Relaxed surfaces of CdZnO2 (R-3m)

Miller indices refer to the conventional cell with roughly a = 3.2 Å, c = 15.3 Å. A slab's termination, or an adsorbate's site, needn't be the most stable one. Unless it was free, the lattice is the bulk crystal's, which may come from another functional.

A (10-14) slab (7 Cd, 14 O and 7 Zn atoms), relaxed in r2SCAN:
28
Lattice="3.159 0 0 0 6.3803 0 0 0 28.0127" pbc="T T F"
Cd 1.803 1.694 7.136
O 0.398 3.3 7.173
O 2.935 6.248 7.274
Zn 1.398 4.987 7.367
Zn 3.111 0.076 9.532
Cd 3.143 3.217 9.465
O 1.528 4.963 9.46
O 1.571 1.504 9.556
O 3.134 0.145 11.68
Zn 1.554 1.62 11.742
O 3.13 3.083 11.806
Cd 1.553 4.796 11.754
O 1.552 1.714 13.915
Zn 3.132 3.181 13.994
Cd 3.132 6.371 13.994
O 1.552 4.648 14.072
Cd 1.553 1.566 16.233
O 3.13 3.279 16.181
Zn 1.554 4.743 16.245
O 3.134 6.218 16.307
O 1.571 4.858 18.431
O 1.528 1.399 18.527
Cd 3.143 3.145 18.522
Zn 3.111 6.287 18.455
Zn 1.398 1.375 20.62
O 2.935 0.114 20.713
O 0.398 3.063 20.814
Cd 1.803 4.669 20.851

A (11-26) slab (8 Cd, 16 O and 8 Zn atoms), relaxed in r2SCAN:
32
Lattice="5.4716 0 0 1.8239 6.1141 0 0 0 25.348" pbc="T T F"
O 6.013 2.967 7.324
Cd 2.007 4.333 7.769
Zn 1.254 1.398 8.117
O 3.472 5.656 8.451
O 2.987 2.209 8.777
Cd 4.685 3.649 8.988
Zn 3.799 0.619 9.541
O 6.353 4.944 9.899
O 5.622 1.526 10.001
Zn 2.795 5.853 10.614
Cd 1.882 2.896 10.661
O 2.781 0.733 11.347
O 3.687 4.132 11.289
Cd 4.594 2.074 11.991
Zn 5.465 5.058 12
O 1.814 6.043 12.637
O 6.393 3.322 12.711
Zn 2.742 4.308 13.348
Cd 1.789 1.177 13.357
O 3.603 2.518 14.001
O 4.52 5.233 14.059
Cd 4.502 0.355 14.687
Zn 5.413 3.512 14.734
O 0.762 1.725 15.347
O 1.854 4.421 15.449
Zn 2.585 2.632 15.807
Cd 3.522 5.716 16.36
O 3.397 1.042 16.571
O 4.736 3.709 16.897
Zn 5.13 1.853 17.231
Cd 6.2 5.032 17.579
O 0.371 0.284 18.024

A (10-17) slab (14 Cd, 28 O and 14 Zn atoms), relaxed in r2SCAN with the first 22 atoms held:
56
Lattice="6.3181 0 0 -1.5795 8.2554 0 0 0 26.5234" pbc="T T F"
Zn 1.58 5.185 10.982
Zn 4.739 5.185 10.982
O 0 3.742 11.304
O 3.159 3.742 11.304
Cd 1.58 2.115 11.849
Cd 4.739 2.115 11.849
O 0 0.489 12.394
O 3.159 0.489 12.394
Zn 0 7.301 12.716
Zn 3.159 7.301 12.716
O 1.58 5.857 13.038
O 4.739 5.857 13.038
Cd 0 4.231 13.584
Cd 3.159 4.231 13.584
O 1.58 2.604 14.129
O 4.739 2.604 14.129
Zn 0 1.161 14.451
Zn 3.159 1.161 14.451
O 0 7.973 14.773
O 3.159 7.973 14.773
Cd 1.58 6.346 15.318
Cd 4.739 6.346 15.318
O 0.005 1.935 7.256
Zn 1.48 0.805 7.621
Zn 4.863 0.788 7.62
O 1.59 8.096 7.693
O 4.752 7.449 7.945
Cd -0.028 5.958 8.331
Cd 3.158 5.983 8.32
O 1.569 4.591 8.849
O 4.696 4.385 8.925
Zn -0.021 3.02 8.977
Zn 3.191 3.106 9.374
O 1.689 1.724 9.543
O 4.732 1.572 9.607
Cd 1.577 8.218 10.082
Cd 4.743 8.222 10.15
O 0.006 6.631 10.631
O 3.146 6.601 10.637
O -0.002 4.641 15.847
O 3.187 4.688 15.837
Zn 1.593 3.245 16.169
Zn 4.726 3.225 16.177
O -0.048 1.772 16.59
O 3.143 1.851 16.555
Cd 4.746 0.223 17.05
Cd 1.573 0.216 17.357
O 1.676 6.923 17.513
O 4.788 6.657 17.601
Zn 0.05 5.436 17.773
Zn 3.151 5.44 17.786
O 1.569 4.226 18.201
O 4.71 3.857 18.35
Cd 0.031 2.623 18.87
Cd 3.087 2.604 18.863
O 1.551 1.292 19.341

A (10-11) slab (12 Cd, 24 O and 12 Zn atoms), relaxed in r2SCAN with the first 22 atoms held:
48
Lattice="5.5434 0 0 1.8003 6.0562 0 0 0 30.5513" pbc="T T F"
Zn 3.672 0.556 11.882
Zn 4.572 3.584 11.882
O 5.371 1.699 12.58
O 6.271 4.727 12.58
Cd 1.8 2.761 13.229
Cd 2.7 5.789 13.229
O 2.872 0.794 13.878
O 3.773 3.822 13.878
Zn 4.572 1.937 14.577
Zn 5.472 4.965 14.577
O 5.371 0.051 15.276
O 6.271 3.079 15.276
Cd 1.8 1.113 15.925
Cd 2.7 4.141 15.925
O 3.773 2.174 16.574
O 4.673 5.202 16.574
Zn 4.572 0.289 17.272
Zn 5.472 3.317 17.272
O 0.728 1.431 17.971
O 1.628 4.459 17.971
Cd 2.7 2.493 18.62
Cd 3.601 5.521 18.62
O 5.773 4.749 7.25
Cd 1.105 2.926 7.747
Cd 1.897 5.875 7.694
O 1.721 0.981 8.306
O 3.008 3.928 8.617
Zn 4.677 5.131 8.924
Zn 3.756 2.273 9.408
O 4.364 0.399 9.73
O 5.474 3.297 9.92
Cd 0.926 1.319 10.494
Cd 1.804 4.437 10.52
O 2.863 2.415 11.234
O 3.759 5.465 11.192
O 3.759 0.56 19.24
O 4.684 3.518 19.294
Zn 5.462 1.676 19.939
Zn 6.298 4.741 19.865
O 2.493 5.851 20.6
O 1.706 2.712 20.703
Cd 2.66 0.856 21.319
Cd 3.506 3.859 21.625
O 5.385 5.018 21.74
O 4.882 1.848 22.14
Zn 6.222 3.231 22.489
Zn 7.06 5.997 22.462
O 2.053 4.324 23.212
